Relaxed structures: P-3m1 Ge2Sb2Te5(0001) on F-43m GaP(110)

5 cells of Ge2Sb2Te5(0001) on 4 of GaP(110), with [1-100] along [1-10]; the film is strained by +4.6% and +2.5% in the plane and −3.4% along its normal. The learned potential PET-MAD placed the film on the substrate, for up to three pairs of terminations. DFT then relaxed up to 6 Å on each side of the interface, with the rest of the substrate held and the rest of the film rigid, and the same atoms of each slab alone.

The interface (40 Ga, 20 Ge, 40 P, 20 Sb and 50 Te atoms), relaxed in r2SCAN+rVV10:
170
Lattice="-7.6854 0 0 -3.8427 -10.8689 0 0 0 64" pbc="T T F"
P -7.692 -9.667 6.599
P -3.849 -9.667 6.599
P -7.692 -4.232 6.599
P -3.849 -4.232 6.599
Ga -9.613 -8.53 7.199
Ga -5.77 -8.53 7.199
Ga -5.77 -3.096 7.199
Ga -1.927 -3.096 7.199
Ga -7.686 -5.433 8.649
Ga -3.843 -5.433 8.649
Ga -3.843 0.001 8.649
Ga 0 0.001 8.649
P -9.609 -6.791 8.735
P -5.766 -6.791 8.735
P -5.766 -1.357 8.735
P -1.924 -1.357 8.735
P -7.686 -9.533 10.626
P -3.843 -9.533 10.626
P -7.686 -4.099 10.626
P -3.843 -4.099 10.626
Ga -9.606 -8.165 10.663
Ga -5.763 -8.165 10.663
Ga -5.763 -2.731 10.663
Ga -1.92 -2.731 10.663
P -9.607 -6.793 12.562
P -5.764 -6.793 12.562
Ga -7.685 -5.434 12.562
Ga -3.843 -5.434 12.562
P -5.764 -1.359 12.562
P -1.921 -1.359 12.562
Ga -3.843 0 12.562
Ga 0 0 12.562
P -7.685 -9.51 14.483
P -3.843 -9.51 14.483
Ga -9.607 -8.152 14.483
Ga -5.764 -8.152 14.483
P -7.685 -4.076 14.483
P -3.843 -4.076 14.483
Ga -5.764 -2.717 14.483
Ga -1.921 -2.717 14.483
P -9.607 -6.793 16.405
P -5.764 -6.793 16.405
Ga -7.685 -5.434 16.405
Ga -3.843 -5.434 16.405
P -5.764 -1.359 16.405
P -1.921 -1.359 16.405
Ga -3.843 0 16.405
Ga 0 0 16.405
P -7.685 -9.51 18.326
P -3.843 -9.51 18.326
Ga -9.607 -8.152 18.326
Ga -5.764 -8.152 18.326
P -7.685 -4.076 18.326
P -3.843 -4.076 18.326
Ga -5.764 -2.717 18.326
Ga -1.921 -2.717 18.326
Ga -3.839 -5.458 20.215
Ga -7.682 -5.433 20.25
P -5.76 -1.361 20.246
Ga -7.682 -0.003 20.237
Ga -3.838 -0.002 20.242
P -9.598 -6.806 20.252
P -5.766 -6.808 20.257
P -1.917 -1.365 20.254
P -3.836 -4.062 22.123
P -7.682 -9.5 22.178
P -3.833 -9.499 22.172
Ga -9.596 -8.135 22.21
Ga -5.76 -8.146 22.213
P -7.672 -4.049 22.177
Ga -5.744 -2.695 22.195
Ga -1.921 -2.703 22.207
Ga -3.829 -5.765 23.672
Ga -7.675 -0.353 23.731
Ga -7.669 -5.684 23.839
Ga -3.832 -0.252 23.849
P -9.592 -6.921 24.226
P -5.751 -6.928 24.229
P -5.741 -1.521 24.229
P -1.926 -1.513 24.237
Te -7.693 -9.466 26.658
Te -7.72 -4.933 26.773
Te -3.851 -2.992 26.752
Te -3.912 -7.311 26.888
Te -7.72 -0.585 26.923
Sb -5.297 -4.955 28.426
Sb -5.23 -0.592 28.413
Sb -5.343 -9.335 28.48
Sb -9.181 -7.155 28.478
Sb -1.488 -2.814 28.464
Te -10.244 -9.4 30.364
Te -2.582 -5.088 30.373
Te -6.436 -2.888 30.424
Te -6.477 -7.227 30.489
Te -2.621 -0.759 30.456
Ge -7.952 -9.29 32.049
Ge -4.11 -7.116 32.049
Ge -7.952 -4.943 32.049
Ge -4.11 -2.769 32.049
Ge -0.267 -0.595 32.049
Te -5.18 -9.415 33.739
Te -9.022 -7.242 33.739
Te -5.18 -5.068 33.739
Te -1.337 -2.894 33.739
Te -5.18 -0.72 33.739
Ge -10.514 -9.301 35.422
Ge -6.671 -7.127 35.422
Ge -2.828 -4.954 35.422
Ge -6.671 -2.78 35.422
Ge -2.828 -0.606 35.422
Te -7.766 -9.413 37.058
Te -3.923 -7.239 37.058
Te -7.766 -5.065 37.058
Te -3.923 -2.891 37.058
Te -7.766 -0.718 37.058
Sb -5.343 -9.348 39.008
Sb -9.186 -7.175 39.008
Sb -5.343 -5.001 39.008
Sb -1.501 -2.827 39.008
Sb -5.343 -0.653 39.008
Te -10.363 -9.4 40.642
Te -6.52 -7.227 40.642
Te -2.678 -5.053 40.642
Te -6.52 -2.879 40.642
Te -2.678 -0.705 40.642
Te -7.762 -9.4 43.578
Te -3.92 -7.226 43.578
Te -7.762 -5.052 43.578
Te -3.92 -2.878 43.578
Te -7.762 -0.705 43.578
Sb -5.309 -9.324 45.211
Sb -9.152 -7.15 45.211
Sb -5.309 -4.976 45.211
Sb -1.466 -2.802 45.211
Sb -5.309 -0.629 45.211
Te -10.328 -9.413 47.171
Te -6.485 -7.239 47.171
Te -2.643 -5.065 47.171
Te -6.485 -2.891 47.171
Te -2.643 -0.718 47.171
Ge -7.952 -9.29 48.792
Ge -4.11 -7.116 48.792
Ge -7.952 -4.943 48.792
Ge -4.11 -2.769 48.792
Ge -0.267 -0.595 48.792
Te -5.18 -9.415 50.481
Te -9.022 -7.242 50.481
Te -5.18 -5.068 50.481
Te -1.337 -2.894 50.481
Te -5.18 -0.72 50.481
Ge -10.514 -9.301 52.165
Ge -6.671 -7.127 52.165
Ge -2.828 -4.954 52.165
Ge -6.671 -2.78 52.165
Ge -2.828 -0.606 52.165
Te -7.752 -9.413 53.825
Te -3.909 -7.239 53.825
Te -7.752 -5.065 53.825
Te -3.909 -2.892 53.825
Te -7.752 -0.718 53.825
Sb -5.356 -9.363 55.782
Sb -9.199 -7.189 55.782
Sb -5.356 -5.016 55.782
Sb -1.514 -2.842 55.782
Sb -5.356 -0.668 55.782
Te -10.358 -9.418 57.423
Te -6.516 -7.244 57.423
Te -2.673 -5.071 57.423
Te -6.516 -2.897 57.423
Te -2.673 -0.723 57.423

The strained slab of P-3m1 Ge2Sb2Te5(0001) alone (20 Ge, 20 Sb and 50 Te atoms), relaxed in r2SCAN+rVV10:
90
Lattice="-7.6854 0 0 -3.8427 -10.8689 0 0 0 44.8" pbc="T T F"
Te -7.694 -9.419 7.1
Te -3.851 -7.246 7.099
Te -7.694 -5.073 7.098
Te -3.852 -2.9 7.1
Te -7.695 -0.725 7.101
Sb -5.276 -9.332 8.738
Sb -9.118 -7.159 8.738
Sb -5.276 -4.986 8.737
Sb -1.433 -2.812 8.739
Sb -5.275 -0.637 8.738
Te -10.287 -9.426 10.704
Te -6.445 -7.252 10.704
Te -2.602 -5.079 10.704
Te -6.444 -2.905 10.704
Te -2.601 -0.731 10.703
Ge -7.96 -9.294 12.34
Ge -4.118 -7.12 12.34
Ge -7.96 -4.946 12.34
Ge -4.118 -2.773 12.34
Ge -0.275 -0.599 12.34
Te -5.188 -9.419 14.03
Te -9.03 -7.245 14.03
Te -5.188 -5.072 14.03
Te -1.345 -2.898 14.03
Te -5.188 -0.724 14.03
Ge -10.522 -9.305 15.713
Ge -6.679 -7.131 15.713
Ge -2.836 -4.957 15.713
Ge -6.679 -2.784 15.713
Ge -2.836 -0.61 15.713
Te -7.774 -9.416 17.349
Te -3.931 -7.243 17.349
Te -7.774 -5.069 17.349
Te -3.931 -2.895 17.349
Te -7.774 -0.721 17.349
Sb -5.351 -9.352 19.299
Sb -9.194 -7.178 19.299
Sb -5.351 -5.005 19.299
Sb -1.509 -2.831 19.299
Sb -5.352 -0.657 19.299
Te -10.371 -9.404 20.932
Te -6.528 -7.23 20.932
Te -2.686 -5.057 20.932
Te -6.528 -2.883 20.932
Te -2.686 -0.709 20.932
Te -7.771 -9.404 23.869
Te -3.928 -7.23 23.869
Te -7.771 -5.056 23.869
Te -3.928 -2.882 23.869
Te -7.771 -0.709 23.869
Sb -5.317 -9.328 25.502
Sb -9.16 -7.154 25.502
Sb -5.317 -4.98 25.502
Sb -1.475 -2.806 25.502
Sb -5.317 -0.632 25.502
Te -10.336 -9.416 27.462
Te -6.494 -7.243 27.462
Te -2.651 -5.069 27.462
Te -6.494 -2.895 27.462
Te -2.651 -0.721 27.462
Ge -7.96 -9.294 29.083
Ge -4.118 -7.12 29.083
Ge -7.96 -4.946 29.083
Ge -4.118 -2.773 29.083
Ge -0.275 -0.599 29.083
Te -5.188 -9.419 30.772
Te -9.03 -7.245 30.772
Te -5.188 -5.072 30.772
Te -1.345 -2.898 30.772
Te -5.188 -0.724 30.772
Ge -10.522 -9.305 32.456
Ge -6.679 -7.131 32.456
Ge -2.836 -4.957 32.456
Ge -6.679 -2.784 32.456
Ge -2.836 -0.61 32.456
Te -7.76 -9.417 34.115
Te -3.917 -7.243 34.115
Te -7.76 -5.069 34.115
Te -3.917 -2.896 34.115
Te -7.76 -0.722 34.115
Sb -5.364 -9.367 36.072
Sb -9.207 -7.193 36.072
Sb -5.364 -5.019 36.072
Sb -1.522 -2.845 36.072
Sb -5.364 -0.672 36.072
Te -10.366 -9.422 37.714
Te -6.524 -7.248 37.714
Te -2.681 -5.074 37.714
Te -6.524 -2.901 37.714
Te -2.681 -0.727 37.714
